Relaxed structures: Pca21 Bi2MoO6(120) on I-42d CuGaSe2(103)

1 cell of Bi2MoO6(120) on 2 of CuGaSe2(103), with [001] along [010]; the film is strained by +2.8% and +2.2% in the plane and −0.5% along its normal. The learned potential PET-MAD placed the film on the substrate, for up to three pairs of terminations. DFT then relaxed up to 6 Å on each side of the interface, with the rest of the substrate held and the rest of the film rigid, and the same atoms of each slab alone.

The strained slab of Pca21 Bi2MoO6(120) alone (32 Bi, 16 Mo and 96 O atoms), relaxed in r2SCAN+rVV10:
144
Lattice="5.5943 0 0 0 20.0888 0 0 0 33.6" pbc="T T F"
O 4.85 3.054 6.779
O 3.295 5.41 6.817
Bi 5.107 7.861 7.312
Mo 4.487 4.469 7.66
O 0.174 5.869 7.727
O 2.758 1.653 8.645
O 1.002 8.331 8.611
O 5.393 12.367 8.643
Bi 4.758 0.514 8.903
O 3.792 7.964 8.895
O 3.607 18.847 9.043
O 0.809 3.682 9.168
O 3.659 4.098 9.22
O 0.624 18.831 9.174
Bi 2.037 6.577 9.288
Bi 4.957 17.117 9.335
O 3.247 13.659 9.746
Mo 2.01 2.67 9.916
Mo 4.649 12.688 10.134
O 0.985 1.361 10.671
Bi 2.035 18.789 10.838
Bi 4.655 8.652 10.903
O 1.129 11.426 10.857
O 3.954 1.114 10.954
O 3.984 11.197 10.971
O 0.837 16.865 11.026
O 0.723 6.834 11.081
O 3.698 16.98 11.068
O 3.507 6.77 11.259
O 5.549 13.85 11.28
O 2.555 3.581 11.412
Bi 2.041 14.873 11.65
Bi 4.763 4.949 11.698
O 2.577 9.213 11.731
O 5.58 19.288 11.902
Mo 2.132 11.022 12.177
Mo 5.089 0.917 12.37
O 2.693 12.741 12.743
O 5.44 2.661 12.819
Bi 1.918 7.205 12.892
Bi 4.857 17.159 12.907
O 5.353 8.294 13.2
O 0.751 5.264 13.33
O 3.659 15.302 13.328
O 2.726 18.312 13.302
O 1.355 0.691 13.435
O 0.902 10.677 13.424
O 3.574 5.221 13.483
O 0.86 15.282 13.481
Bi 1.984 3.51 13.705
Bi 4.853 13.544 13.719
O 4.108 0.429 13.752
O 3.602 10.344 13.89
Mo 2.155 19.586 14.494
Mo 4.955 9.469 14.607
O 0.802 18.714 15.214
O 1.311 8.528 15.346
Bi 4.789 5.436 15.39
Bi 2.061 15.489 15.376
O 0.78 3.729 15.615
O 3.662 13.762 15.617
O 3.584 3.641 15.745
O 4.126 8.348 15.695
O 0.872 13.684 15.746
O 3.603 18.29 15.739
O 2.595 0.658 15.874
O 5.491 10.744 15.853
O 5.486 16.308 16.095
Bi 4.776 1.776 16.194
O 2.585 6.244 16.188
Bi 2.049 11.838 16.187
Mo 2.158 7.945 16.789
Mo 4.954 17.941 16.816
Bi 1.986 4.013 17.415
Bi 4.853 14.044 17.424
O 5.387 19.649 17.412
O 2.696 9.582 17.509
O 5.396 5.157 17.742
O 2.697 15.163 17.763
O 0.79 2.155 17.868
O 0.807 7.601 17.868
O 3.672 12.201 17.872
O 1.321 17.555 17.923
O 3.574 2.067 17.994
O 0.86 12.129 17.992
Bi 1.984 0.356 18.216
Bi 4.853 10.39 18.23
O 4.108 17.364 18.263
O 3.602 7.191 18.401
Mo 2.155 16.432 19.005
Mo 4.955 6.315 19.118
O 0.802 15.56 19.725
Bi 4.789 2.282 19.901
O 1.311 5.375 19.857
Bi 2.061 12.336 19.887
O 0.78 0.575 20.126
O 3.662 10.608 20.128
O 4.126 5.195 20.206
O 3.584 0.487 20.256
O 0.872 10.53 20.257
O 3.603 15.136 20.251
O 5.491 7.59 20.364
O 2.595 17.593 20.385
Bi 2.038 8.702 20.702
Bi 4.741 18.648 20.688
O 2.645 3.144 20.785
O 5.477 13.139 20.857
Mo 2.266 4.877 21.252
Mo 4.896 14.831 21.451
O 2.734 6.584 21.772
Bi 1.993 0.812 21.905
O 5.355 16.638 21.88
Bi 4.843 10.988 21.965
O 5.349 2.2 22.186
O 2.755 12.018 22.336
O 0.73 19.089 22.332
O 3.535 19.024 22.508
O 0.909 8.9 22.556
O 3.641 9.037 22.607
O 1.123 4.66 22.654
O 1.185 14.651 22.662
Bi 1.855 17.195 22.698
Bi 4.824 7.103 22.796
O 3.944 14.427 22.815
O 3.752 4.413 22.953
Mo 1.855 13.168 23.498
Mo 4.799 3.107 23.683
O 0.448 12.191 23.869
Bi 2.146 8.764 24.294
Bi 4.833 19.275 24.311
O 0.867 1.663 24.377
O 3.624 2.055 24.426
O 3.424 7.061 24.474
O 0.8 7.022 24.56
Bi 1.953 5.262 24.693
O 0.997 17.873 24.677
O 5.561 4.105 24.961
O 2.579 13.483 25.001
O 3.812 17.506 24.974
Mo 1.684 1.276 25.938
O 2.963 19.952 25.869
Bi 2.322 17.965 26.274
O 0.475 0.361 26.782
O 2.07 2.68 26.819
